Crystal record: KVHFI2 (Pmmm)

KVHFI2 was built from KTiF2Cl2 (P4/mmm; itself a constructed crystal) by replacing Ti by V, then replacing 50% of the F by H in an ordered pattern, then replacing Cl by I.

How was it computed?
GPAW relaxed the cell in PBEsol, with GPAW's PBE PAW data sets, plane waves to 600 eV, Gaussian smearing of 0.1 eV. A copy was also relaxed with the machine-learned potential SevenNet-0.

Computing times, on virtual CPUs of a shared AMD EPYC server
Method | k-points | One run
PBEsol (GPAW) | 11×10×5 | 5.1 min on 8 CPUs
TASK (VASP) | 11×10×5 | not given
HSE06 (VASP) | 6×6×3 | not given
SevenNet-0 | n/a | under 1 s on 1 CPU
PBEsol+DMFT (w2dynamics) | 10×10×4 | not given
One run is the wall time to compute the 6-atom cell from scratch, at fixed geometry with those k-points, plus any analysis of its bands, orbitals and charges, which differs between methods. DMFT's k-points and times are for primitive cells, which can have fewer atoms, and one run covers its bands and all the iterations of its loop.

PBEsol often misses the gap of magnetic compounds like this one. The formation energy's elemental references include the I2 molecule. The density of states is a broadened average over interpolated bands, and can be 20% or more from the value at the Fermi level itself. Bulk KVHFI2 was computed with parallel spins. At its relaxed geometry under PBEsol, one antiparallel start ends about 110 meV per magnetic atom higher, and no other order was tried.

Where are the atoms?
The crystal is orthorhombic (Pmmm). Its primitive cell in extended XYZ format, in Å:
6
Lattice="3.8308 0 0 0 3.9326 0 0 0 9.5147" pbc="T T T"
H 0 1.966 4.757
F 1.915 0 4.757
I 1.915 1.966 2.066
I 1.915 1.966 7.449
K 0 0 0
V 1.915 1.966 4.757

What does the calculation predict?
Property | PBEsol | SevenNet-0
Formation energy (eV/atom) | −1.148 | n/a
Spin moment per atom (μB) | 0.33 | n/a
Volume per atom (Å³) | 23.89 | 26.17
Bulk modulus (GPa) | n/a | 35
Density of states at E_F (states/eV per atom) | 0.56 | n/a

It has no band gap in PBEsol, and the states at the Fermi level are mainly V d. r2SCAN in the program GPAW has no result, as it didn't converge within the allowed steps. Dynamical mean-field theory (PBEsol+DMFT in w2dynamics; U = 5.8 eV and J = 0.64 eV on V d; a static U of 12 eV on F p and 3 eV on I p) describes the paramagnet at 600 K. Such results depend on U and J, and a gap is typically 0.6 eV off. The paramagnet is an insulator, whose states are 76% V d just below the gap and 90% just above. It has a gap of about 0.7 eV and unscreened d moments of up to 2.1 μB.

What is known of its stability?
At 0 K, SevenNet-0 finds it unstable, with imaginary vibration in a supercell of 24 atoms (down to 107i cm⁻¹).